Relaxed structures from a DFT study of Ti(cyclo[CCHCHCHCH])Cl3 adsorbed on Al-terminated Al3Ti(110)

They can include metastable forms and reference structures, such as a clean host or a free molecule. Learned potentials proposed many of the starting structures, and made any amorphous part.

A slab (Al66C5Cl3H4Ti19), relaxed in rev-vdW-DF2 with the first 48 atoms held:
97
Lattice="10.842 0 0 -2.7105 12.9145 0 0 0 25" pbc="T T F"
Al 1.355 2.152 6
Al 4.066 2.152 6
Al 6.776 2.152 6
Al 9.487 2.152 6
Al -1.355 6.457 6
Al 1.355 6.457 6
Al 4.066 6.457 6
Al 6.776 6.457 6
Al -1.355 10.762 6
Al 1.355 10.762 6
Al 4.066 10.762 6
Al 6.776 10.762 6
Al 0 0 7.355
Ti 2.711 0 7.355
Al 5.421 0 7.355
Ti 8.132 0 7.355
Ti 0 4.305 7.355
Al 2.71 4.305 7.355
Ti 5.421 4.305 7.355
Al 8.132 4.305 7.355
Al 0 8.61 7.355
Ti 2.711 8.61 7.355
Al 5.421 8.61 7.355
Ti 8.131 8.61 7.355
Al 1.355 2.152 8.71
Al 4.066 2.152 8.71
Al 6.776 2.152 8.71
Al 9.487 2.152 8.71
Al -1.355 6.457 8.71
Al 1.355 6.457 8.71
Al 4.066 6.457 8.71
Al 6.776 6.457 8.71
Al -1.355 10.762 8.71
Al 1.355 10.762 8.71
Al 4.066 10.762 8.71
Al 6.776 10.762 8.71
Ti 0 0 10.066
Al 2.711 0 10.066
Ti 5.421 0 10.066
Al 8.132 0 10.066
Al 0 4.305 10.066
Ti 2.71 4.305 10.066
Al 5.421 4.305 10.066
Ti 8.132 4.305 10.066
Ti 0 8.61 10.066
Al 2.711 8.61 10.066
Ti 5.421 8.61 10.066
Al 8.131 8.61 10.066
Al 1.357 2.149 11.379
Al 4.071 2.16 11.423
Al 6.783 2.161 11.392
Al 9.496 2.151 11.36
Al 6.778 6.449 11.394
Al -1.353 6.451 11.425
Al 1.357 6.453 11.364
Al 4.068 6.457 11.395
Al -1.356 10.76 11.412
Al 1.355 10.769 11.415
Al 4.062 10.766 11.415
Al 6.774 10.758 11.408
Ti 0.014 4.301 12.744
Ti 2.709 0.023 12.79
Ti 8.139 0.023 12.778
Ti 5.435 4.317 12.821
Ti 2.696 8.595 12.774
Ti 8.128 8.595 12.762
Al 2.712 4.296 12.915
Al 8.159 4.314 12.869
Al 5.418 0.047 13.033
Al -0.016 8.629 12.994
Al 5.41 8.598 12.976
Al 8.136 12.883 12.957
Al 1.339 2.151 14.013
Al 9.536 2.153 13.983
Al 1.316 6.452 13.983
Al 6.827 2.162 14.105
Al 4.012 6.46 14.115
Al 6.783 6.493 14.096
Al -1.36 10.76 14.074
Al 1.358 10.773 14.07
Al 4.06 10.765 14.072
Al 6.771 10.758 14.064
Al 4.047 2.202 14.186
Al -1.348 6.468 14.212
Ti 5.639 4.448 15.636
H 9.068 4.701 16.066
C 8.621 5.693 16.142
C 7.168 5.944 16.081
Cl 3.949 2.749 16.444
Cl 7.169 2.72 16.381
Cl 4.014 6.044 16.438
C 7.029 7.264 16.642
H 6.086 7.807 16.712
C 9.25 6.798 16.787
H -0.539 6.847 17.069
C 8.269 7.768 17.059
H 8.442 8.745 17.508

A slab (Al66C5Cl3H4Ti19), relaxed in rev-vdW-DF2 with the first 48 atoms held:
97
Lattice="10.842 0 0 -2.7105 12.9145 0 0 0 25" pbc="T T F"
Al 1.355 2.152 6
Al 4.066 2.152 6
Al 6.776 2.152 6
Al 9.487 2.152 6
Al -1.355 6.457 6
Al 1.355 6.457 6
Al 4.066 6.457 6
Al 6.776 6.457 6
Al -1.355 10.762 6
Al 1.355 10.762 6
Al 4.066 10.762 6
Al 6.776 10.762 6
Al 0 0 7.355
Ti 2.711 0 7.355
Al 5.421 0 7.355
Ti 8.132 0 7.355
Ti 0 4.305 7.355
Al 2.71 4.305 7.355
Ti 5.421 4.305 7.355
Al 8.132 4.305 7.355
Al 0 8.61 7.355
Ti 2.711 8.61 7.355
Al 5.421 8.61 7.355
Ti 8.131 8.61 7.355
Al 1.355 2.152 8.71
Al 4.066 2.152 8.71
Al 6.776 2.152 8.71
Al 9.487 2.152 8.71
Al -1.355 6.457 8.71
Al 1.355 6.457 8.71
Al 4.066 6.457 8.71
Al 6.776 6.457 8.71
Al -1.355 10.762 8.71
Al 1.355 10.762 8.71
Al 4.066 10.762 8.71
Al 6.776 10.762 8.71
Ti 0 0 10.066
Al 2.711 0 10.066
Ti 5.421 0 10.066
Al 8.132 0 10.066
Al 0 4.305 10.066
Ti 2.71 4.305 10.066
Al 5.421 4.305 10.066
Ti 8.132 4.305 10.066
Ti 0 8.61 10.066
Al 2.711 8.61 10.066
Ti 5.421 8.61 10.066
Al 8.131 8.61 10.066
Al 1.351 6.478 11.35
Al 4.073 2.145 11.414
Al 6.778 2.142 11.416
Al 1.358 2.155 11.403
Al 9.487 2.151 11.409
Al 4.056 6.458 11.421
Al 6.779 6.462 11.381
Al 4.057 10.749 11.438
Al -1.374 10.768 11.354
Al 1.349 10.759 11.389
Al 6.765 10.759 11.386
Al -1.343 6.464 11.451
Ti 0.013 4.278 12.739
Ti 5.439 4.311 12.787
Ti 2.661 8.608 12.813
Ti 8.126 8.612 12.754
Ti -0.015 12.899 12.755
Ti 5.419 12.879 12.792
Al 10.828 0.026 12.945
Al 5.41 8.593 12.92
Al -0.048 8.666 12.858
Al 2.726 4.294 12.992
Al 8.16 4.277 13.002
Al 2.716 12.854 13.011
Al 1.354 6.468 13.937
Al 6.837 6.455 14.016
Al -1.416 10.778 13.972
Al 6.777 10.755 14.021
Al 1.364 2.135 14.062
Al 4.074 2.133 14.073
Al 6.772 2.132 14.071
Al 9.487 2.135 14.071
Al 1.305 10.791 14.113
Al -1.316 6.467 14.18
Al 4.105 6.463 14.156
Al 4.071 10.614 14.246
C 0.05 6.955 15.709
Ti 2.122 8.408 15.858
H -0.86 8.953 16.134
H 1.421 5.247 16.262
Cl 4.082 6.803 16.412
C -0.167 8.173 16.439
Cl 1.172 10.835 16.375
C 1.012 6.23 16.508
Cl 4.122 9.956 16.482
C 1.323 6.965 17.681
C 0.569 8.154 17.656
H 0.556 8.924 18.424
H 2.023 6.66 18.454

A slab (Al66C5Cl3H4Ti19), relaxed in rev-vdW-DF2 with the first 48 atoms held:
97
Lattice="10.842 0 0 -2.7105 12.9145 0 0 0 25" pbc="T T F"
Al 1.355 2.152 6
Al 4.066 2.152 6
Al 6.776 2.152 6
Al 9.487 2.152 6
Al -1.355 6.457 6
Al 1.355 6.457 6
Al 4.066 6.457 6
Al 6.776 6.457 6
Al -1.355 10.762 6
Al 1.355 10.762 6
Al 4.066 10.762 6
Al 6.776 10.762 6
Al 0 0 7.355
Ti 2.711 0 7.355
Al 5.421 0 7.355
Ti 8.132 0 7.355
Ti 0 4.305 7.355
Al 2.71 4.305 7.355
Ti 5.421 4.305 7.355
Al 8.132 4.305 7.355
Al 0 8.61 7.355
Ti 2.711 8.61 7.355
Al 5.421 8.61 7.355
Ti 8.131 8.61 7.355
Al 1.355 2.152 8.71
Al 4.066 2.152 8.71
Al 6.776 2.152 8.71
Al 9.487 2.152 8.71
Al -1.355 6.457 8.71
Al 1.355 6.457 8.71
Al 4.066 6.457 8.71
Al 6.776 6.457 8.71
Al -1.355 10.762 8.71
Al 1.355 10.762 8.71
Al 4.066 10.762 8.71
Al 6.776 10.762 8.71
Ti 0 0 10.066
Al 2.711 0 10.066
Ti 5.421 0 10.066
Al 8.132 0 10.066
Al 0 4.305 10.066
Ti 2.71 4.305 10.066
Al 5.421 4.305 10.066
Ti 8.132 4.305 10.066
Ti 0 8.61 10.066
Al 2.711 8.61 10.066
Ti 5.421 8.61 10.066
Al 8.131 8.61 10.066
Al 4.066 2.138 11.421
Al 1.369 2.154 11.396
Al 6.767 2.152 11.355
Al 9.481 2.158 11.406
Al -1.356 6.461 11.409
Al 1.353 6.46 11.408
Al 4.064 6.457 11.413
Al 6.776 6.463 11.415
Al -1.347 10.751 11.404
Al 1.354 10.758 11.355
Al 4.051 10.772 11.367
Al 6.767 10.757 11.419
Ti 8.115 0.01 12.745
Ti -0.016 4.317 12.744
Ti 5.426 4.306 12.768
Ti 2.714 8.606 12.767
Ti 8.132 8.623 12.77
Ti 0.003 12.891 12.788
Al 5.419 0.031 12.916
Al 8.119 12.89 12.878
Al 2.707 4.289 12.969
Al 8.129 4.339 12.973
Al 0.003 8.585 12.964
Al 5.426 8.599 12.999
Al 6.785 2.164 13.961
Al 1.395 10.73 13.964
Al 4.056 10.761 13.987
Al 1.272 2.207 14.06
Al 4.118 2.232 14.15
Al 9.461 2.186 14.137
Al 1.359 6.433 14.065
Al 4.064 6.449 14.072
Al 6.77 6.47 14.075
Al 9.484 6.46 14.07
Al -1.348 10.709 14.139
Al 6.773 10.745 14.18
Ti 0.168 0.075 15.592
H 3.572 0.06 15.767
C 3.215 1.077 15.924
C 1.796 1.462 15.961
Cl -1.097 11.183 16.442
Cl 6.552 11.366 16.429
Cl 9.509 1.758 16.487
C 3.993 2.116 16.523
C 1.808 2.78 16.548
H 0.919 3.393 16.696
H 5.047 2.042 16.789
C 3.112 3.164 16.885
H 3.403 4.104 17.35
